Relaxed point defects in ScZrC (Imma)

Each is one defect in a periodic cell, named by the atoms that it adds and removes. Nearby atoms may have rearranged, and its site needn't be the most stable one. Unless it was free, the lattice is the bulk crystal's, which may come from another functional.

O in place of one C atom (C15OSc16Zr16), relaxed in r2SCAN:
48
Lattice="-6.678 -6.6264 0 6.678 -6.6264 0 0 0 9.4363" pbc="T T T"
C -3.333 -9.934 0.006
C 3.327 -9.944 0.02
C -3.351 -6.616 0.02
C 3.344 -6.626 0.006
Zr -4.913 -4.967 0.06
Zr -1.768 -4.967 0.1
Zr 1.773 -4.967 0.107
Zr 4.929 -4.967 0.102
Sc -3.351 -6.541 2.322
Sc 3.36 -6.544 2.328
Sc -3.351 -3.394 2.322
Sc 3.36 -3.39 2.328
Sc 0.023 -13.166 2.398
C -1.617 -11.593 2.353
Sc 0.023 -10.02 2.398
Sc -0.01 -6.543 2.394
O -5.003 -4.967 2.362
C -1.711 -4.967 2.369
C 1.675 -4.967 2.362
Sc -0.009 -3.391 2.394
Zr -1.56 -11.593 4.622
Zr -1.579 -4.967 4.62
Zr 1.577 -4.967 4.616
Zr 1.583 -11.593 4.662
C 0.024 -9.944 4.702
C -6.654 -6.615 4.703
C 0.004 -6.625 4.716
C 0.004 -3.308 4.715
Zr -1.564 -8.287 4.813
Zr 1.587 -8.283 4.814
Zr 1.587 -1.651 4.814
Zr -1.564 -1.646 4.812
Sc 0.014 -9.861 7.036
Sc 0.002 -6.706 7.042
Sc 0.002 -3.227 7.042
Sc 0.014 -0.073 7.036
Sc -3.331 -9.853 7.116
Sc 3.335 -9.861 7.122
C -5.003 -8.281 7.079
C -1.664 -8.28 7.079
C 1.674 -8.278 7.079
Sc -3.343 -6.699 7.121
Sc 3.347 -6.707 7.117
C -1.664 -1.654 7.079
Zr -4.915 -8.277 9.344
Zr -1.765 -8.273 9.346
Zr 1.763 -8.284 9.345
Zr 4.913 -8.287 9.345
